Relaxed surfaces of MnSiCo2 (Fm-3m)

Miller indices refer to the conventional cell with roughly a = 5.6 Å. A slab's termination, or an adsorbate's site, needn't be the most stable one. Unless it was free, the lattice is the bulk crystal's, which may come from another functional.

A (110) slab (10 Co, 5 Mn and 5 Si atoms, net moment 27.3 μB), relaxed in r2SCAN:
20
Lattice="3.9485 0 0 0 5.5841 0 0 0 22.1771" pbc="T T F"
Mn 0 0 7.062
Co 1.974 1.472 7.147
Co 1.974 4.112 7.147
Si 0 2.792 7.231
Si 1.974 0 9.067
Co 0 1.383 9.122
Mn 1.974 2.792 9.132
Co 0 4.201 9.122
Mn 0 0 11.089
Co 1.974 1.387 11.089
Si 0 2.792 11.089
Co 1.974 4.197 11.089
Mn 1.974 2.792 13.045
Si 1.974 0 13.11
Co 0 1.383 13.055
Co 0 4.201 13.055
Si 0 2.792 14.946
Co 1.974 1.472 15.03
Co 1.974 4.112 15.03
Mn 0 0 15.115

A (110) slab with H2O added as an adsorbate (20 Co, 2 H, 10 Mn, 1 O and 10 Si atoms, net moment 54.7 μB), relaxed in r2SCAN with the first 24 atoms held:
43
Lattice="3.9485 5.5841 0 -3.9485 5.5841 0 0 0 22.1771" pbc="T T F"
Mn 0 0 5.812
Mn 0 5.584 5.812
Co -1.974 4.112 5.897
Co 1.974 4.112 5.897
Co -1.974 7.057 5.897
Co 1.974 7.057 5.897
Si 0 2.792 5.981
Si 0 8.376 5.981
Si -1.974 5.584 7.817
Si 1.974 5.584 7.817
Co 0 1.383 7.872
Mn -1.974 2.792 7.882
Mn 1.974 2.792 7.882
Co 0 4.201 7.872
Co 0 6.967 7.872
Co 0 9.785 7.872
Mn 0 0 9.839
Si 0 2.792 9.839
Co -1.974 4.197 9.839
Co 1.974 4.197 9.839
Mn 0 5.584 9.839
Co -1.974 6.971 9.839
Co 1.974 6.971 9.839
Si 0 8.376 9.839
Co 0.001 1.368 11.821
Mn -1.974 2.793 11.792
Co 0 4.2 11.797
Co 0.001 6.968 11.797
Mn -1.973 8.376 11.787
Co 0.001 9.8 11.825
Si -1.978 5.583 11.868
Si 1.979 5.583 11.864
Si 0.004 2.795 13.678
Si -0.004 8.371 13.685
Co -1.962 4.102 13.788
Co 1.962 4.1 13.774
Co -1.967 7.062 13.772
Co 1.961 7.061 13.775
Mn 0.001 5.584 13.855
Mn 0.002 11.159 13.955
O 3.77 5.712 16.15
H 2.806 5.643 16.241
H 0.033 1.048 16.362

A (110) slab with H2O added as an adsorbate (20 Co, 2 H, 10 Mn, 1 O and 10 Si atoms, net moment 54.9 μB), relaxed in r2SCAN with the first 24 atoms held:
43
Lattice="3.9485 5.5841 0 -3.9485 5.5841 0 0 0 22.1771" pbc="T T F"
Mn 0 0 5.812
Mn 0 5.584 5.812
Co -1.974 4.112 5.897
Co 1.974 4.112 5.897
Co -1.974 7.057 5.897
Co 1.974 7.057 5.897
Si 0 2.792 5.981
Si 0 8.376 5.981
Si -1.974 5.584 7.817
Si 1.974 5.584 7.817
Co 0 1.383 7.872
Mn -1.974 2.792 7.882
Mn 1.974 2.792 7.882
Co 0 4.201 7.872
Co 0 6.967 7.872
Co 0 9.785 7.872
Mn 0 0 9.839
Si 0 2.792 9.839
Co -1.974 4.197 9.839
Co 1.974 4.197 9.839
Mn 0 5.584 9.839
Co -1.974 6.971 9.839
Co 1.974 6.971 9.839
Si 0 8.376 9.839
Co 0.005 1.381 11.813
Mn -1.974 2.793 11.784
Co 0.001 4.201 11.795
Co -0.005 6.967 11.807
Mn -1.974 8.363 11.825
Co -0.001 9.788 11.798
Si -1.975 5.592 11.874
Si 1.975 5.587 11.852
Si -0.017 2.81 13.686
Si 0.015 8.394 13.683
Co -1.973 4.11 13.774
Co 1.974 4.122 13.789
Mn 0.015 5.579 13.833
Co 1.97 7.068 13.766
Mn 3.933 5.58 13.853
Co -1.976 7.052 13.897
O -1.935 6.94 16.098
H -1.636 6.035 16.261
H -1.208 7.515 16.371

A (110) slab with NH3 added as an adsorbate (20 Co, 3 H, 10 Mn, 1 N and 10 Si atoms, net moment 54.6 μB), relaxed in r2SCAN with the first 24 atoms held:
44
Lattice="3.9485 5.5841 0 -3.9485 5.5841 0 0 0 22.1771" pbc="T T F"
Mn 0 0 5.812
Mn 0 5.584 5.812
Co -1.974 4.112 5.897
Co 1.974 4.112 5.897
Co -1.974 7.057 5.897
Co 1.974 7.057 5.897
Si 0 2.792 5.981
Si 0 8.376 5.981
Si -1.974 5.584 7.817
Si 1.974 5.584 7.817
Co 0 1.383 7.872
Mn -1.974 2.792 7.882
Mn 1.974 2.792 7.882
Co 0 4.201 7.872
Co 0 6.967 7.872
Co 0 9.785 7.872
Mn 0 0 9.839
Si 0 2.792 9.839
Co -1.974 4.197 9.839
Co 1.974 4.197 9.839
Mn 0 5.584 9.839
Co -1.974 6.971 9.839
Co 1.974 6.971 9.839
Si 0 8.376 9.839
Co 0 1.365 11.826
Mn -1.974 2.792 11.789
Mn 1.974 2.792 11.789
Co 0 4.199 11.796
Co 0 6.969 11.796
Co 0 9.803 11.826
Si -1.98 5.584 11.866
Si 1.98 5.584 11.867
Si -0.001 2.797 13.679
Si -0.001 8.372 13.679
Co -1.964 4.105 13.777
Co 1.964 4.103 13.777
Mn 0.001 5.584 13.85
Co -1.964 7.063 13.777
Co 1.964 7.065 13.777
Mn 0 0 13.967
N 0 0 16.109
H 2.986 5.584 16.433
H 0.467 0.825 16.47
H 0.467 10.343 16.47

A (110) slab with NH3 added as an adsorbate (20 Co, 3 H, 10 Mn, 1 N and 10 Si atoms, net moment 54.8 μB), relaxed in r2SCAN with the first 24 atoms held:
44
Lattice="3.9485 5.5841 0 -3.9485 5.5841 0 0 0 22.1771" pbc="T T F"
Mn 0 0 5.812
Mn 0 5.584 5.812
Co -1.974 4.112 5.897
Co 1.974 4.112 5.897
Co -1.974 7.057 5.897
Co 1.974 7.057 5.897
Si 0 2.792 5.981
Si 0 8.376 5.981
Si -1.974 5.584 7.817
Si 1.974 5.584 7.817
Co 0 1.383 7.872
Mn -1.974 2.792 7.882
Mn 1.974 2.792 7.882
Co 0 4.201 7.872
Co 0 6.967 7.872
Co 0 9.785 7.872
Mn 0 0 9.839
Si 0 2.792 9.839
Co -1.974 4.197 9.839
Co 1.974 4.197 9.839
Mn 0 5.584 9.839
Co -1.974 6.971 9.839
Co 1.974 6.971 9.839
Si 0 8.376 9.839
Co 0.008 1.38 11.813
Co 0.001 4.202 11.796
Co -0.007 6.964 11.813
Mn -1.973 8.364 11.824
Mn 1.975 8.373 11.782
Co 0 9.787 11.796
Si -1.973 5.591 11.877
Si 1.975 5.587 11.851
Si -0.007 2.809 13.679
Si 0.011 8.394 13.678
Co -1.973 4.096 13.769
Co 1.976 4.134 13.79
Mn 0.006 5.577 13.841
Co 1.975 7.062 13.778
Mn -0.003 11.162 13.842
Co -1.972 7.06 13.916
N -1.96 6.98 16.018
H 1.153 1.849 16.374
H -1.927 6.034 16.38
H -1.154 7.488 16.369

A (110) slab (20 Co, 10 Mn and 10 Si atoms, net moment 54.9 μB), relaxed in r2SCAN with the first 24 atoms held:
40
Lattice="3.9485 5.5841 0 -3.9485 5.5841 0 0 0 22.1771" pbc="T T F"
Mn 0 0 5.812
Mn 0 5.584 5.812
Co -1.974 4.112 5.897
Co 1.974 4.112 5.897
Co -1.974 7.057 5.897
Co 1.974 7.057 5.897
Si 0 2.792 5.981
Si 0 8.376 5.981
Si -1.974 5.584 7.817
Si 1.974 5.584 7.817
Co 0 1.383 7.872
Mn -1.974 2.792 7.882
Mn 1.974 2.792 7.882
Co 0 4.201 7.872
Co 0 6.967 7.872
Co 0 9.785 7.872
Mn 0 0 9.839
Si 0 2.792 9.839
Co -1.974 4.197 9.839
Co 1.974 4.197 9.839
Mn 0 5.584 9.839
Co -1.974 6.971 9.839
Co 1.974 6.971 9.839
Si 0 8.376 9.839
Co 0 1.381 11.805
Mn -1.974 2.792 11.796
Mn 1.974 2.792 11.796
Co 0 4.202 11.804
Co 0 6.966 11.804
Co 0 9.787 11.805
Si -1.975 5.584 11.862
Si 1.975 5.584 11.864
Si -0.001 2.791 13.694
Si -0.001 8.377 13.694
Co -1.974 4.109 13.785
Co 1.973 4.107 13.785
Co -1.974 7.059 13.785
Co 1.973 7.061 13.785
Mn 0 0 13.868
Mn 0.001 5.584 13.866
